Relaxed surfaces of AgYO2 (R-3m)

Miller indices refer to the conventional cell with roughly a = 3.4 Å, c = 16.3 Å. A slab's termination, or an adsorbate's site, needn't be the most stable one. Unless it was free, the lattice is the bulk crystal's, which may come from another functional.

A (10-17) slab (14 Ag, 28 O and 14 Y atoms), relaxed in r2SCAN with the first 22 atoms held:
56
Lattice="6.9215 0 0 -1.7304 8.8897 0 0 0 28.2524" pbc="T T F"
O 1.73 2.916 12.026
O 5.191 2.916 12.026
Y 0 1.449 12.276
Y 3.461 1.449 12.276
O 0 8.873 12.526
O 3.461 8.873 12.526
Ag 1.73 7.073 13.201
Ag 5.191 7.073 13.201
O 0 5.273 13.876
O 3.461 5.273 13.876
Y 1.73 3.807 14.126
Y 5.191 3.807 14.126
O 0 2.341 14.376
O 3.461 2.341 14.376
Ag 1.73 0.541 15.051
Ag 5.191 0.541 15.051
O 1.73 7.631 15.726
O 5.191 7.631 15.726
Y 0 6.165 15.977
Y 3.461 6.165 15.977
O 1.73 4.698 16.227
O 5.191 4.698 16.227
Ag 0.014 0.055 7.621
Y 1.736 5.953 8.142
O -0.077 7.363 8.079
O 3.542 7.371 8.065
O 0.06 4.498 8.179
O 3.4 4.518 8.227
Y 5.19 5.775 8.31
Ag 0.072 2.624 9.047
Ag 3.393 2.653 9.151
O 3.454 0.73 10.115
O 0.009 0.752 10.074
O 1.739 6.677 10.235
Y 0.019 8.147 10.198
Y 3.444 8.165 10.179
O 5.184 6.685 10.35
Ag 1.76 4.759 11.083
Ag 5.157 4.793 11.195
Ag 1.765 2.821 17.058
Ag 5.161 2.856 17.169
O 1.738 0.929 17.902
O 5.183 0.937 18.018
O 3.467 6.884 18.137
Y 1.747 8.339 18.074
Y 5.172 8.357 18.054
O -0.009 6.862 18.178
Ag 3.528 4.961 19.101
Ag -0.072 4.99 19.206
Y 1.732 1.84 19.943
O 3.521 3.096 20.026
Y 5.186 1.662 20.11
O -0.06 3.116 20.073
O 3.379 0.243 20.188
O 0.077 0.251 20.173
Ag -0.014 7.559 20.632

A (10-17) slab (7 Ag, 14 O and 7 Y atoms), relaxed in r2SCAN with the first 10 atoms held:
28
Lattice="3.4607 0 0 -1.7304 8.8897 0 0 0 27.5775" pbc="T T F"
O 1.73 2.916 12.026
Y 0 1.449 12.276
O 0 8.873 12.526
Ag 1.73 7.073 13.201
O 0 5.273 13.876
Y 1.73 3.807 14.126
O 0 2.341 14.376
Ag 1.73 0.541 15.051
O 1.73 7.631 15.726
Y 0 6.165 15.977
Ag 1.73 8.827 7.908
O 0 7.065 8.304
Y 1.73 5.55 8.684
O 0 4.171 8.866
Ag 1.73 2.41 9.36
O 0 0.548 10.16
Y 0 7.953 10.477
O 1.73 6.498 10.628
Ag 0 4.68 11.442
O 1.73 4.694 16.143
Ag 0 2.826 16.817
O 1.73 0.97 17.525
Y 1.73 8.413 18.005
O 0 6.915 18.104
Ag 1.73 5.158 18.711
O 0 3.565 19.108
Y 1.73 2.063 19.438
O 0 0.775 19.804

A (10-17) slab (7 Ag, 14 O and 7 Y atoms), relaxed in r2SCAN with the first 10 atoms held:
28
Lattice="3.4607 0 0 -1.7304 8.8897 0 0 0 27.5775" pbc="T T F"
O 1.73 2.916 12.026
Y 0 1.449 12.276
O 0 8.873 12.526
Ag 1.73 7.073 13.201
O 0 5.273 13.876
Y 1.73 3.807 14.126
O 0 2.341 14.376
Ag 1.73 0.541 15.051
O 1.73 7.631 15.726
Y 0 6.165 15.977
Ag 1.73 8.885 7.922
O 0 7.064 8.316
Y 1.73 5.551 8.679
O 0 4.157 8.844
Ag 1.73 2.356 9.222
O 0 0.535 10.174
Y 0 7.938 10.482
O 1.73 6.48 10.636
Ag 0 4.625 11.393
O 1.73 4.694 16.153
Ag 0 2.816 16.802
O 1.73 0.964 17.528
Y 1.73 8.412 18.004
O 0 6.912 18.114
Ag 1.73 5.165 18.706
O 0 3.571 19.097
Y 1.73 2.067 19.433
O 0 0.783 19.803

A (01-12) slab (6 Ag, 12 O and 6 Y atoms), relaxed in r2SCAN with the first 10 atoms held:
24
Lattice="3.4607 0 0 0 5.8407 0 0 0 32.0129" pbc="T T F"
O 1.73 0.538 13.098
O 0 3.966 13.283
Ag 0 1.74 14.598
Y 1.73 4.66 14.598
O 0 5.354 15.914
O 1.73 2.941 16.099
Ag 1.73 0.714 17.415
Y 0 3.635 17.415
O 1.73 4.329 18.73
O 0 1.915 18.915
O 0 4.067 7.848
Ag 0 2.245 8.725
Y 1.73 5.01 8.725
O 0 0.434 9.618
O 1.73 4.351 10.821
Y 0 5.498 11.703
Ag 1.73 2.464 11.979
Ag 0 5.83 20.034
Y 1.73 2.796 20.309
O 0 3.943 21.192
O 1.73 2.02 22.395
Ag 1.73 0.209 23.288
Y 0 3.285 23.288
O 1.73 4.228 24.165
